Relaxed structures from a DFT study of these cases:
- an O vacancy near the interface of amorphous SiO2 on amorphous InGaZnO4
- an O vacancy with added H near the interface of amorphous SiO2 on amorphous InGaZnO4

They can include metastable forms and reference structures, such as a clean host or a free molecule. Learned potentials proposed many of the starting structures, and made any amorphous part.

A periodic cell (Ga20HIn20O149Si35Zn20, charge +1), relaxed in r2SCAN:
245
Lattice="11 0 0 0 11 0 0 0 26.3236" pbc="T T T"
O 6.885 4.562 0.015
Si 9.323 10.11 0.11
O 4.723 10.298 0.123
O 7.63 9.996 0.181
O 6.718 1.915 0.42
O 9.771 0.576 0.475
O 1.557 7.49 0.521
Zn 8.835 2.17 0.622
O 4.64 3.784 0.575
Zn 0.468 5.801 0.57
Ga 6.277 0.178 0.723
O 2.149 2.533 0.722
O 2.056 10.437 0.808
In 5.42 5.823 0.939
O 9.569 6.032 1.016
O 6.681 7.479 1.163
O 10.009 9.057 1.17
In 8.668 7.586 1.93
Ga 0.91 8.771 1.877
Zn 3.006 3.909 1.956
In 1.86 1.042 2.18
O 9.045 3.261 2.195
O 1.07 4.774 2.206
O 6.05 10.837 2.491
Zn 4.583 9.438 2.628
O 4.3 5.453 2.683
O 2.671 8.501 2.826
Ga 10.678 3.674 2.874
O 10.939 7.528 3.101
O 0.703 10.301 3.139
O 6 2.908 3.168
O 3.486 10.974 3.298
O 0.468 2.092 3.362
O 3.147 2.579 3.42
Zn 7.852 2.545 3.491
Zn 3.646 7.043 3.719
O 8.166 8.587 3.696
Ga 5.55 4.569 3.793
Zn 7.39 10.331 3.85
O 7.012 5.691 3.937
Zn 0.808 5.961 3.877
In 5.009 1.262 3.972
Ga 2.228 9.89 4.136
O 8.548 0.867 4.238
O 5.107 8.29 4.193
O 10.334 4.611 4.505
In 10.632 0.651 4.641
Zn 6.806 7.472 4.827
In 9.969 8.223 4.819
O 2.405 6.208 4.952
Ga 2.515 2.267 5.133
O 6.143 10.953 5.26
O 1.741 0.603 5.38
In 8.378 5.016 5.422
O 4.756 4.647 5.457
O 7.292 3.207 5.572
O 2.617 9.067 5.704
O 10.56 9.899 5.796
O 4.222 1.954 5.889
O 8.595 7.036 5.921
Zn 5 9.391 5.889
O 1.835 3.621 6.232
O 0.207 7.069 6.163
In 7.925 1.275 6.339
O 10.122 1.908 6.298
Zn 10.849 3.713 6.291
Ga 3.129 5.004 6.274
Ga 1.932 7.562 6.505
Ga 5.626 3.544 6.712
O 6.148 7.966 6.838
In 1.932 10.538 7.233
O 9.45 4.828 7.33
O 3.126 6.455 7.433
Ga 9.998 6.684 7.537
O 4.213 10.175 7.52
O 8.092 10.518 7.49
Ga 4.458 1 7.592
O 6.097 1.855 7.552
O 6.555 4.954 7.647
Zn 9.975 9.899 7.647
Ga 7.479 8.782 7.81
O 3.979 3.963 7.92
Zn 5.346 6.591 8.071
O 2.719 1.302 8.193
O 1.612 8.662 8.227
Zn 10.372 1.737 8.321
O 9.193 8.177 8.337
O 8.481 2.273 8.383
O 0.28 0.032 8.48
Ga 2.419 3.067 8.521
Ga 7.944 4.088 8.611
O 0.583 3.294 8.802
O 0.348 6.206 8.83
Ga 6.786 1.502 9.291
In 2.257 7.001 9.425
O 4.368 7.595 9.49
O 6.794 9.032 9.525
O 5.016 0.705 9.636
In 4.732 9.602 9.62
Ga 10.744 4.712 9.677
O 6.652 3.271 9.902
Zn 4.91 4.182 9.88
O 8.909 4.943 9.981
Zn 0.946 9.665 9.983
O 3.219 3.056 10.292
O 6.115 5.791 10.53
In 8.329 9.807 10.645
O 7.63 0.725 10.71
O 3.294 5.66 10.691
O 2.872 10.108 10.749
O 10.324 10.295 10.874
In 3.271 1.124 11.012
O 1.341 8.011 11.2
Ga 7.818 5.792 11.328
Ga 4.739 6.694 11.324
O 9.755 2.422 11.403
O 0.488 4.901 11.376
Zn 2.334 4.211 11.549
Ga 10.641 0.865 11.834
In 7.698 2.555 11.765
O 1.343 1.541 11.983
O 4.787 8.439 12.059
O 5.672 2.369 12.308
In 0.444 6.721 12.534
Zn 10.379 3.808 12.602
O 7.693 4.444 12.633
O 7.603 9.463 12.588
In 2.779 8.952 12.708
Zn 8.17 7.638 12.767
O 3.615 0.998 13.138
O 4.638 5.636 13.11
O 9.948 10.982 13.407
O 2.468 4.161 13.488
O 2.308 6.851 13.496
Ga 5.794 9.156 13.513
Si 5.137 1.453 13.555
O 5.99 0.054 13.673
Zn 7.952 0.103 13.689
O 10.244 5.48 13.689
O 10.198 8.267 13.769
O 1.306 9.904 13.777
In 6.05 4.155 13.95
Si 3.22 5.563 13.947
O 8.228 1.994 14.019
In 1.928 2.085 13.995
O 10.845 2.643 14.099
Si 10.784 9.828 14.181
O 6.846 7.789 14.318
O 4.131 9.173 14.517
H 9.832 7.824 14.575
O 5.171 2.477 14.783
Si 9.476 2.465 14.966
Si 9.798 5.368 15.257
O 9.095 3.947 15.536
O 6.484 5.36 15.488
O 3.502 5.596 15.528
O 8.804 6.639 15.544
Si 7.141 6.786 15.591
O 10.314 9.904 15.728
O 2.135 2.041 15.969
O 0.136 5.548 16.128
Si 4.079 9.677 16.081
O 9.79 1.459 16.189
O 5.398 10.585 16.288
O 2.76 10.525 16.448
O 7.907 10.732 16.507
Si 9.506 10.948 16.686
O 6.681 7.504 16.96
Si 2.496 1 17.12
O 4.476 3.719 17.081
Si 3.674 5.097 17.062
O 4.22 8.455 17.118
Si 6.523 0.167 17.27
O 6.35 1.768 17.413
O 2.18 4.947 17.688
Si 0.645 5.452 17.656
Si 5.319 7.518 17.851
O 3.813 1.395 17.997
Si 4.999 2.496 17.968
O 4.569 6.1 17.965
O 1.284 0.914 18.183
O 9.965 10.711 18.201
O 0.56 6.957 18.26
O 10.653 4.483 18.494
O 6.465 10.537 18.757
Si 10.961 0.682 19.05
O 10.101 2.03 19.293
O 5.802 8.067 19.305
O 5.364 3.043 19.452
O 2.59 8.051 19.594
Si 1.13 7.355 19.711
Si 10.379 3.535 19.779
Si 5.872 9.584 19.914
O 4.33 9.909 20.307
O 3.148 4.056 20.432
O 0.35 0.018 20.456
O 0.151 8.391 20.474
O 1.283 5.999 20.567
O 0.693 3.468 20.709
Si 4.72 3.832 20.69
O 9.143 4.089 20.692
O 5.339 5.32 20.894
Si 3.33 8.768 20.853
Si 1.784 4.569 21.102
Si 0.623 9.697 21.328
O 6.705 9.762 21.278
O 4.063 7.605 21.722
O 2.185 9.509 21.72
O 4.932 2.986 22.05
Si 5.05 6.378 22.083
Si 8.824 3.959 22.275
O 6.493 6.976 22.448
O 7.524 3.043 22.522
O 1.942 4.728 22.695
O 10.83 9.821 22.708
Si 6.747 10.364 22.8
O 6.073 0.831 22.896
O 8.917 8.042 22.866
Si 6.102 2.43 23.009
O 10.15 3.406 23.014
O 8.553 5.408 23.01
O 8.331 10.606 23.099
Si 7.875 6.878 23.233
O 4.404 5.548 23.347
Si 9.442 9.486 23.415
Si 2.947 5.052 23.902
O 6.081 9.377 23.873
O 5.782 2.901 24.531
Si 10.566 3.431 24.583
O 2.392 6.332 24.745
O 0.738 2.344 24.819
O 2.982 3.682 24.783
O 7.603 6.917 24.845
O 9.712 9.463 25
O 2.992 0.919 25.145
O 2.837 9.084 25.086
O 10.908 4.924 25.176
O 9.134 3.169 25.343
Si 2.246 2.369 25.427
In 8.717 5.266 25.659
Si 2.766 7.574 25.719
In 6.218 8.449 25.654
Si 3.135 10.471 25.913
Si 5.946 3.232 26.103
O 4.321 7.301 26.212

A periodic cell (Ga20HIn20O149Si35Zn20, charge +1), relaxed in r2SCAN:
245
Lattice="11 0 0 0 11 0 0 0 26.3236" pbc="T T T"
O 6.891 4.561 0.03
Si 9.323 10.107 0.094
O 4.715 10.298 0.149
O 7.629 9.987 0.163
O 9.76 0.578 0.446
O 6.721 1.915 0.41
O 1.567 7.492 0.507
Zn 8.844 2.178 0.62
O 4.641 3.784 0.58
Zn 0.472 5.812 0.56
Ga 6.288 0.177 0.709
O 2.154 2.53 0.724
O 2.043 10.428 0.805
In 5.421 5.826 0.928
O 9.573 6.049 1.003
O 6.671 7.493 1.163
O 10.016 9.07 1.166
In 8.666 7.599 1.913
Ga 0.943 8.787 1.853
Zn 3.029 3.912 1.953
In 1.896 1.045 2.183
O 9.078 3.286 2.182
O 1.102 4.787 2.191
O 6.096 10.848 2.485
Zn 4.635 9.439 2.605
O 4.335 5.462 2.688
O 2.732 8.507 2.797
Ga 10.718 3.682 2.856
O 10.994 7.538 3.077
O 0.742 10.295 3.147
O 6.046 2.925 3.168
O 0.486 2.091 3.331
O 3.533 10.984 3.275
O 3.182 2.586 3.418
Zn 7.898 2.56 3.484
Zn 3.701 7.062 3.717
O 8.206 8.599 3.686
Ga 5.601 4.59 3.786
Zn 7.447 10.35 3.832
O 7.063 5.713 3.922
Zn 0.867 5.979 3.863
In 5.057 1.271 3.956
Ga 2.286 9.886 4.108
O 8.598 0.887 4.227
O 5.165 8.306 4.194
O 10.393 4.621 4.496
In 10.685 0.666 4.641
Zn 6.864 7.488 4.835
In 10.028 8.253 4.782
O 2.458 6.226 4.944
Ga 2.588 2.278 5.146
O 6.21 10.974 5.254
O 1.791 0.624 5.367
In 8.444 5.023 5.386
O 4.823 4.685 5.459
O 7.358 3.235 5.571
O 2.673 9.081 5.678
O 10.536 9.928 5.796
O 4.303 1.975 5.878
O 8.669 7.032 5.888
Zn 5.068 9.406 5.879
O 0.263 7.088 6.128
O 1.897 3.648 6.215
In 7.968 1.275 6.32
O 10.168 1.947 6.279
Zn 10.915 3.738 6.271
Ga 3.186 5.032 6.264
Ga 1.982 7.589 6.503
Ga 5.68 3.566 6.705
O 6.224 7.995 6.854
In 2.029 10.56 7.216
O 9.479 4.853 7.36
O 3.19 6.481 7.427
O 6.187 1.9 7.543
Ga 10.017 6.728 7.473
O 4.283 10.182 7.503
Ga 4.563 1.006 7.597
O 8.126 10.572 7.555
O 6.599 4.968 7.688
Zn 10.025 9.921 7.675
O 4.051 3.991 7.913
Ga 7.516 8.833 7.87
Zn 5.344 6.634 8.04
O 2.812 1.328 8.148
O 1.664 8.692 8.179
Zn 10.458 1.744 8.272
O 9.23 8.193 8.318
O 0.373 0.059 8.435
O 8.563 2.263 8.393
Ga 2.518 3.071 8.525
Ga 7.995 4.061 8.57
O 0.682 3.31 8.783
O 0.374 6.29 8.793
Ga 6.904 1.494 9.289
In 2.287 7.095 9.43
O 4.41 7.629 9.495
O 5.122 0.716 9.563
Ga 10.935 4.77 9.626
O 6.853 9.05 9.591
In 4.783 9.631 9.638
O 6.727 3.264 9.934
Zn 4.992 4.194 9.857
Zn 1.011 9.792 10.018
O 9.076 4.638 10.078
O 3.292 3.103 10.293
H 9.201 3.746 10.584
O 6.077 5.786 10.598
O 3.246 5.713 10.691
O 2.948 10.224 10.745
O 7.668 0.743 10.777
In 8.353 9.819 10.781
O 10.323 10.462 10.762
In 3.46 1.207 11.084
O 1.404 8.113 11.165
Ga 4.677 6.715 11.344
O 0.525 4.981 11.376
O 9.619 2.588 11.474
Zn 2.365 4.228 11.57
Ga 7.628 5.873 11.627
Ga 10.595 0.998 11.799
O 1.321 1.671 11.931
In 7.495 2.484 11.929
O 4.741 8.442 12.095
O 5.404 2.042 12.151
In 0.422 6.837 12.528
Zn 10.493 3.88 12.658
O 7.409 4.389 12.733
In 2.757 9.07 12.745
O 7.561 9.4 12.662
O 4.558 5.636 13.149
Zn 8.364 7.654 13.092
O 9.875 0.034 13.293
O 3.493 0.814 13.266
O 10.202 8.335 13.379
O 2.398 4.159 13.51
O 2.255 6.884 13.519
Si 5.027 1.317 13.573
Ga 5.765 9.076 13.566
O 10.18 5.528 13.677
Zn 7.913 0.034 13.78
O 1.242 10.017 13.752
O 5.944 10.978 13.757
In 1.843 2.01 14
O 8.133 1.96 14.034
Si 3.123 5.579 13.969
Si 10.682 9.78 13.996
O 10.783 2.608 14.078
In 5.89 4.232 14.161
O 6.79 7.751 14.426
O 4.081 9.122 14.566
O 5.136 2.436 14.706
Si 9.406 2.455 14.943
Si 9.753 5.391 15.254
O 9.05 3.946 15.487
O 3.446 5.585 15.546
O 10.146 9.858 15.543
O 8.725 6.586 15.63
O 6.373 5.382 15.691
Si 7.098 6.787 15.723
O 2.127 2.042 15.964
O 9.729 1.426 16.143
O 0.106 5.502 16.119
Si 4.015 9.648 16.12
O 5.322 10.57 16.329
O 2.702 10.511 16.475
O 7.839 10.714 16.481
Si 9.456 10.891 16.587
Si 2.459 0.999 17.122
O 4.452 3.704 17.055
Si 3.63 5.078 17.077
O 6.644 7.537 17.076
O 4.157 8.438 17.171
Si 6.474 0.143 17.279
O 6.308 1.748 17.412
Si 0.604 5.407 17.648
O 2.14 4.896 17.699
Si 5.252 7.506 17.917
O 3.772 1.397 18.007
Si 4.964 2.488 17.968
O 4.51 6.079 17.999
O 9.971 10.653 18.085
O 1.244 0.945 18.18
O 0.53 6.908 18.265
O 10.613 4.431 18.481
O 6.427 10.51 18.767
Si 10.902 0.64 18.988
O 10.029 1.977 19.267
O 5.338 3.055 19.441
O 5.712 8.052 19.38
O 2.547 8.019 19.613
Si 1.092 7.304 19.718
Si 10.338 3.478 19.76
Si 5.812 9.587 19.938
O 4.268 9.921 20.322
O 3.112 4.005 20.438
O 0.271 10.95 20.387
O 0.103 8.327 20.487
O 1.249 5.946 20.57
O 0.656 3.409 20.689
Si 4.69 3.832 20.684
O 9.116 4.047 20.683
O 5.276 5.335 20.873
Si 3.276 8.765 20.861
Si 1.742 4.512 21.099
Si 0.559 9.664 21.3
O 6.651 9.779 21.295
O 2.119 9.505 21.711
O 4.018 7.619 21.75
O 4.933 2.996 22.044
Si 5.005 6.383 22.075
Si 8.811 3.942 22.268
O 6.455 6.965 22.444
O 7.522 3.016 22.536
O 1.906 4.678 22.695
O 10.767 9.83 22.675
Si 6.696 10.366 22.82
O 6.029 0.835 22.929
O 8.873 8.037 22.857
Si 6.088 2.435 23.017
O 10.146 3.41 23.01
O 8.53 5.399 22.983
O 8.277 10.596 23.134
Si 7.843 6.861 23.218
O 4.369 5.534 23.33
Si 9.401 9.479 23.41
Si 2.917 5.039 23.889
O 6.018 9.375 23.881
O 5.77 2.925 24.533
Si 10.563 3.432 24.578
O 2.368 6.334 24.719
O 0.731 2.343 24.823
O 2.971 3.684 24.791
O 7.58 6.897 24.834
O 9.708 9.443 24.99
O 2.843 9.085 25.078
O 2.988 0.915 25.15
O 10.905 4.925 25.172
O 9.129 3.174 25.336
Si 2.24 2.366 25.429
In 6.21 8.439 25.645
In 8.717 5.268 25.655
Si 2.766 7.568 25.695
Si 3.133 10.466 25.914
Si 5.947 3.236 26.106
O 4.321 7.282 26.18

A periodic cell (Ga20HIn20O149Si35Zn20, charge +2, net moment 1 μB), relaxed in r2SCAN:
245
Lattice="11 0 0 0 11 0 0 0 26.3236" pbc="T T T"
O 6.887 4.554 0.028
Si 9.324 10.107 0.105
O 7.63 9.987 0.186
O 4.712 10.294 0.154
O 6.722 1.909 0.425
O 9.773 0.572 0.47
O 1.565 7.486 0.517
Zn 8.843 2.17 0.587
O 4.641 3.771 0.586
Zn 0.463 5.808 0.553
Ga 6.281 0.171 0.727
O 2.142 2.524 0.733
O 2.044 10.418 0.819
In 5.414 5.822 0.918
O 9.562 6.039 1.006
O 6.659 7.491 1.16
O 10.017 9.062 1.171
Zn 3.024 3.902 1.949
In 8.652 7.598 1.899
Ga 0.929 8.781 1.856
In 1.876 1.033 2.186
O 9.091 3.248 2.176
O 1.093 4.773 2.19
O 6.066 10.845 2.506
Zn 4.606 9.441 2.619
O 4.324 5.456 2.685
O 2.716 8.502 2.818
Ga 10.72 3.66 2.857
O 10.985 7.535 3.089
O 6.041 2.904 3.194
O 0.726 10.296 3.161
O 3.502 10.986 3.313
O 0.514 2.094 3.396
Zn 7.888 2.514 3.443
O 3.187 2.599 3.446
Zn 3.689 7.048 3.717
O 8.185 8.589 3.684
Ga 5.577 4.573 3.783
Zn 0.849 5.966 3.844
Zn 7.421 10.336 3.843
O 7.038 5.695 3.924
In 5.032 1.267 3.986
Ga 2.26 9.871 4.128
O 8.574 0.874 4.244
O 5.142 8.304 4.218
O 10.384 4.595 4.498
In 10.656 0.649 4.659
Zn 6.845 7.476 4.827
In 9.996 8.225 4.789
O 2.435 6.204 4.945
Ga 2.54 2.264 5.143
O 6.195 10.978 5.284
O 1.753 0.616 5.423
In 8.431 4.998 5.358
O 4.798 4.655 5.46
O 7.32 3.221 5.626
O 2.648 9.076 5.707
O 10.508 9.903 5.803
O 4.245 1.948 5.922
O 8.633 7.008 5.893
Zn 5.048 9.409 5.9
O 0.234 7.067 6.138
In 7.923 1.259 6.343
O 10.119 1.91 6.317
O 1.872 3.609 6.292
Zn 10.871 3.702 6.277
Ga 3.166 5.013 6.257
Ga 1.954 7.566 6.488
Ga 5.67 3.559 6.717
O 6.2 8.005 6.873
In 1.992 10.543 7.249
O 9.458 4.815 7.323
O 3.181 6.474 7.415
Ga 10.007 6.683 7.492
O 4.253 10.194 7.537
Ga 4.513 1.018 7.622
O 6.136 1.894 7.611
O 8.094 10.562 7.601
O 6.536 4.955 7.735
Zn 9.989 9.904 7.666
O 4.009 3.981 7.911
Ga 7.506 8.809 7.887
Zn 5.312 6.631 8.011
O 1.623 8.657 8.198
O 2.775 1.304 8.293
Zn 10.401 1.728 8.315
O 9.217 8.162 8.329
O 0.325 0.034 8.472
O 8.516 2.269 8.457
Ga 2.432 3.101 8.467
Ga 7.989 4.084 8.581
O 0.603 3.286 8.827
O 0.378 6.207 8.79
Ga 6.862 1.502 9.354
In 2.278 7.019 9.404
O 4.388 7.623 9.486
O 6.837 9.006 9.625
In 4.769 9.618 9.643
O 5.091 0.705 9.67
Ga 10.792 4.73 9.667
Zn 4.953 4.2 9.799
O 6.707 3.293 9.984
O 8.944 4.978 9.964
Zn 0.931 9.645 9.956
O 3.25 3.103 10.265
O 6.117 5.845 10.566
O 3.337 5.676 10.656
O 2.863 10.114 10.693
In 3.171 1.137 10.83
In 8.308 9.793 10.813
O 10.301 10.326 10.817
O 7.643 0.744 10.862
Ga 7.83 5.938 11.137
O 1.394 8.03 11.168
Ga 4.715 6.741 11.318
O 9.784 2.523 11.413
O 0.556 4.976 11.359
Zn 2.428 4.246 11.558
Ga 10.605 0.896 11.768
In 7.761 2.647 11.812
O 1.305 1.603 11.93
O 4.769 8.462 12.067
O 5.78 2.541 12.487
In 0.43 6.79 12.527
Zn 10.753 3.735 12.594
O 7.648 4.713 12.659
In 2.754 9.039 12.691
O 7.628 9.327 12.756
O 3.653 0.987 12.931
O 4.568 5.639 13.134
H 8.445 4.894 13.199
O 9.913 0.038 13.341
Si 5.113 1.424 13.52
O 2.409 4.162 13.496
O 2.262 6.886 13.531
O 10.38 8.358 13.511
Ga 5.777 9.123 13.533
O 6.007 0.057 13.592
O 10.109 5.487 13.623
Zn 7.945 0.168 13.694
O 1.346 10.156 13.745
Zn 8.534 7.967 13.807
In 1.968 1.914 13.97
O 8.25 2.093 13.978
Si 3.138 5.58 13.969
O 10.91 2.647 14.137
In 5.764 4.089 14.053
Si 10.806 9.855 14.062
O 6.682 7.754 14.517
O 4.098 9.217 14.495
O 4.937 2.339 14.821
Si 9.511 2.495 14.955
Si 9.789 5.41 15.239
O 9.127 3.974 15.531
O 6.466 5.207 15.522
O 3.482 5.568 15.542
O 8.692 6.617 15.489
O 10.25 9.896 15.598
Si 7.023 6.664 15.704
O 2.119 1.954 15.941
O 9.765 1.451 16.148
O 0.114 5.633 16.097
Si 4.079 9.654 16.084
O 5.395 10.573 16.259
O 2.758 10.464 16.506
O 7.889 10.725 16.46
Si 9.498 10.926 16.616
Si 2.491 0.959 17.133
O 4.458 3.709 17.083
Si 3.602 5.056 17.086
O 6.663 7.269 17.138
O 4.275 8.396 17.061
Si 6.512 0.151 17.255
O 6.337 1.753 17.404
Si 0.596 5.459 17.642
O 2.095 4.857 17.65
Si 5.253 7.45 17.934
O 3.808 1.379 17.994
Si 4.989 2.483 17.974
O 4.421 6.077 18.038
O 9.979 10.689 18.121
O 1.283 0.912 18.196
O 0.582 6.957 18.252
O 10.568 4.507 18.452
O 6.454 10.491 18.727
Si 10.929 0.673 19.014
O 10.07 2.028 19.227
O 5.361 3.045 19.448
O 5.721 8.058 19.36
O 2.589 8.082 19.589
Si 10.332 3.533 19.736
Si 1.143 7.355 19.71
Si 5.844 9.593 19.925
O 4.311 9.951 20.318
O 0.267 0.002 20.429
O 3.123 3.997 20.418
O 1.32 5.994 20.549
O 0.144 8.371 20.473
O 0.656 3.479 20.649
Si 4.7 3.832 20.685
O 9.106 4.067 20.671
O 5.272 5.342 20.869
Si 3.309 8.805 20.86
Si 1.768 4.544 21.081
Si 0.584 9.698 21.313
O 6.693 9.778 21.274
O 4.034 7.641 21.738
O 2.152 9.55 21.703
O 4.936 3.006 22.051
Si 5.009 6.394 22.073
Si 8.814 3.953 22.262
O 6.464 6.969 22.435
O 7.525 3.029 22.531
O 1.92 4.689 22.678
O 10.798 9.817 22.696
Si 6.726 10.371 22.803
O 6.048 0.836 22.897
O 8.883 8.043 22.86
Si 6.096 2.434 23.012
O 10.153 3.418 22.993
O 8.537 5.407 22.985
O 8.306 10.608 23.117
Si 7.848 6.87 23.218
O 4.369 5.55 23.33
Si 9.417 9.482 23.413
Si 2.918 5.045 23.887
O 6.05 9.383 23.869
O 5.775 2.903 24.536
Si 10.561 3.435 24.565
O 2.36 6.334 24.72
O 0.727 2.346 24.823
O 2.965 3.688 24.793
O 7.577 6.902 24.833
O 9.702 9.45 24.998
O 2.834 9.085 25.084
O 2.981 0.915 25.163
O 10.897 4.926 25.168
O 9.122 3.173 25.314
Si 2.234 2.368 25.432
In 8.711 5.268 25.646
In 6.206 8.444 25.639
Si 2.759 7.566 25.697
Si 3.128 10.464 25.921
Si 5.947 3.225 26.107
O 4.316 7.282 26.178

A periodic cell (Ga20HIn20O149Si35Zn20, charge +3), relaxed in HSE06:
245
Lattice="11 0 0 0 11 0 0 0 26.3236" pbc="T T T"
O 6.884 4.59 0.013
Si 9.326 10.102 0.072
O 4.692 10.349 0.137
O 7.636 10.02 0.202
O 9.825 0.561 0.371
O 6.747 1.949 0.445
Zn 8.909 2.15 0.396
Zn 0.472 5.879 0.49
O 1.593 7.53 0.495
O 4.667 3.783 0.595
Ga 6.266 0.201 0.683
O 2.107 2.516 0.691
O 2.041 10.424 0.776
In 5.418 5.85 0.906
O 9.578 6.086 1
O 6.682 7.497 1.119
O 10.029 9.085 1.146
Ga 0.946 8.832 1.817
Zn 3.026 3.914 1.878
In 8.653 7.651 1.853
O 9.191 3.279 1.969
In 1.849 1.039 2.132
O 1.133 4.823 2.118
O 6.034 10.932 2.469
Zn 4.559 9.523 2.584
Ga 10.77 3.701 2.749
O 4.343 5.512 2.672
O 2.706 8.56 2.812
Zn 7.93 2.51 3.098
O 0.017 7.584 3.069
O 0.707 10.358 3.089
O 3.46 0.045 3.291
O 0.525 2.147 3.354
O 3.201 2.652 3.379
O 6.143 2.976 3.393
O 8.207 8.695 3.598
Zn 3.69 7.114 3.702
Ga 5.577 4.661 3.791
O 7.047 5.768 3.82
Zn 0.9 6.012 3.761
Zn 7.424 10.432 3.78
In 4.999 1.33 3.929
Ga 2.204 9.938 4.106
O 8.545 1.017 4.16
O 5.147 8.382 4.175
O 10.41 4.631 4.389
In 10.609 0.742 4.613
Zn 6.866 7.573 4.734
In 10.006 8.28 4.729
O 2.432 6.265 4.946
Ga 2.501 2.296 5.053
O 6.207 0.09 5.224
In 8.519 5.149 5.16
O 1.683 0.669 5.353
O 4.815 4.759 5.47
O 2.574 9.137 5.683
O 10.529 9.97 5.677
O 4.181 1.956 5.807
O 8.601 7.116 5.77
Zn 5.091 9.495 5.836
O 7.462 3.558 6.026
O 1.825 3.65 6.201
Zn 10.842 3.737 6.213
Ga 3.141 5.06 6.244
O 0.231 7.177 6.167
In 7.821 1.39 6.253
O 10.015 1.976 6.296
Ga 1.965 7.619 6.487
Ga 5.659 3.759 6.797
O 6.196 8.104 6.85
O 9.531 5.003 7.207
In 1.949 10.599 7.184
O 3.159 6.528 7.436
O 4.238 10.252 7.43
O 8.103 10.651 7.392
Ga 4.488 1.095 7.489
O 6.074 2.056 7.542
Zn 9.954 10.009 7.502
Ga 10.079 6.816 7.553
O 3.869 3.998 7.788
Ga 7.501 8.946 7.824
O 6.408 5.091 7.961
Zn 5.306 6.798 8.016
O 2.729 1.332 8.117
Ga 8.098 4.208 8.152
O 1.68 8.716 8.241
Zn 10.269 1.752 8.302
Ga 2.258 3.072 8.315
O 9.216 8.292 8.262
O 0.266 0.079 8.401
O 8.395 2.388 8.528
O 0.449 3.352 8.702
O 0.35 6.289 8.912
O 5.082 0.782 9.435
Ga 6.76 1.724 9.382
In 2.317 7.067 9.458
O 6.839 9.224 9.529
In 4.774 9.696 9.471
Zn 4.604 4.25 9.637
O 4.415 7.68 9.581
Ga 10.706 4.76 9.685
O 8.833 4.812 9.855
Zn 0.927 9.693 9.855
O 3.002 3.132 10.09
O 6.292 3.414 10.123
O 3.43 5.626 10.646
O 2.919 10.287 10.63
O 7.578 0.679 10.746
In 8.442 9.775 10.75
In 3.46 1.279 10.81
O 10.416 10.393 10.879
Ga 7.307 4.745 10.95
O 6.458 6.312 11.039
H 7.676 7.359 11.291
O 1.445 8.121 11.251
O 0.487 4.917 11.373
Ga 4.738 6.723 11.444
Zn 2.324 4.169 11.553
O 8.45 7.886 11.634
O 9.894 2.219 11.68
Ga 0.042 0.8 11.875
O 1.635 1.717 11.996
O 5.112 1.611 12.053
In 7.914 1.982 12.222
O 4.52 8.385 12.299
O 7.451 3.939 12.614
In 0.485 6.761 12.557
In 2.625 9.414 12.577
Zn 10.562 3.739 12.683
O 4.608 5.462 13.143
O 8.914 10.072 13.425
O 0.637 10.561 13.356
Si 4.925 0.925 13.492
O 2.5 3.983 13.507
O 2.282 6.663 13.492
Zn 8.568 7.882 13.542
O 3.406 0.307 13.559
O 10.155 5.439 13.612
O 5.958 10.607 13.644
O 10.543 8.162 13.807
Ga 5.339 8.824 13.877
In 5.878 3.975 14.021
Si 3.171 5.428 13.971
In 1.969 1.931 14.102
Si 10.402 9.749 14.063
O 10.88 2.507 14.22
O 8.306 1.742 14.272
O 6.774 7.814 14.423
O 5.287 2.093 14.544
Zn 7.603 10.945 14.59
O 3.843 8.938 14.895
Si 9.536 2.436 15.122
Si 9.77 5.38 15.194
O 6.412 5.256 15.438
O 8.683 6.589 15.431
O 9.084 3.943 15.494
O 3.51 5.48 15.54
Si 7.046 6.672 15.633
O 10.257 10.077 15.651
O 2.195 1.941 16.06
O 0.069 5.565 16.11
O 9.761 1.533 16.431
Si 3.974 9.581 16.384
O 5.348 10.49 16.374
O 7.873 10.748 16.565
O 2.685 10.444 16.761
Si 9.521 10.977 16.773
O 6.62 7.343 17.021
O 4.444 3.613 17.053
Si 3.634 5.004 17.08
Si 2.452 0.974 17.295
Si 6.447 0.094 17.393
O 6.279 1.687 17.502
O 4.252 8.438 17.458
Si 0.592 5.419 17.638
O 2.123 4.889 17.653
O 4.536 5.98 18.009
Si 5.328 7.377 18.017
Si 4.95 2.465 18.056
O 3.771 1.37 18.163
O 1.208 0.991 18.304
O 0.522 6.903 18.282
O 9.964 10.648 18.258
O 10.611 4.411 18.434
O 6.493 10.388 18.814
Si 10.889 0.676 19.148
O 9.986 1.995 19.353
O 5.908 7.906 19.438
O 5.348 3.095 19.478
O 2.548 7.969 19.636
Si 1.076 7.306 19.74
Si 10.331 3.515 19.757
Si 5.898 9.449 19.994
O 4.347 9.784 20.293
O 0.269 0.005 20.539
O 3.119 4.062 20.459
O 0.125 8.378 20.483
O 9.107 4.125 20.636
O 1.195 5.956 20.602
O 0.666 3.431 20.656
Si 4.688 3.85 20.732
O 5.314 5.33 20.925
Si 3.292 8.713 20.87
Si 1.731 4.532 21.114
O 6.713 9.729 21.334
Si 0.601 9.667 21.358
O 2.175 9.52 21.699
O 3.998 7.572 21.776
O 4.914 2.987 22.071
Si 5.008 6.367 22.123
Si 8.799 3.993 22.218
O 7.514 3.066 22.49
O 6.425 7 22.509
O 1.899 4.682 22.708
O 8.863 8.058 22.807
O 10.851 9.752 22.76
Si 6.773 10.392 22.823
O 6.097 0.852 22.878
O 10.157 3.471 22.922
O 8.519 5.435 22.934
Si 6.111 2.446 23.003
O 8.36 10.627 23.097
Si 7.852 6.884 23.205
O 4.368 5.511 23.361
Si 9.426 9.463 23.402
Si 2.908 5.039 23.902
O 6.096 9.452 23.923
O 5.808 2.894 24.538
Si 10.557 3.5 24.487
O 2.371 6.338 24.731
O 0.699 2.395 24.774
O 2.96 3.689 24.807
O 7.63 6.918 24.824
O 2.858 9.097 25.046
O 9.646 9.381 24.99
O 2.937 0.92 25.111
O 10.876 4.972 25.129
O 9.099 3.239 25.2
Si 2.199 2.368 25.394
In 6.249 8.438 25.623
In 8.719 5.295 25.663
Si 2.783 7.59 25.676
Si 3.121 10.482 25.878
Si 5.965 3.252 26.098
O 4.338 7.303 26.155
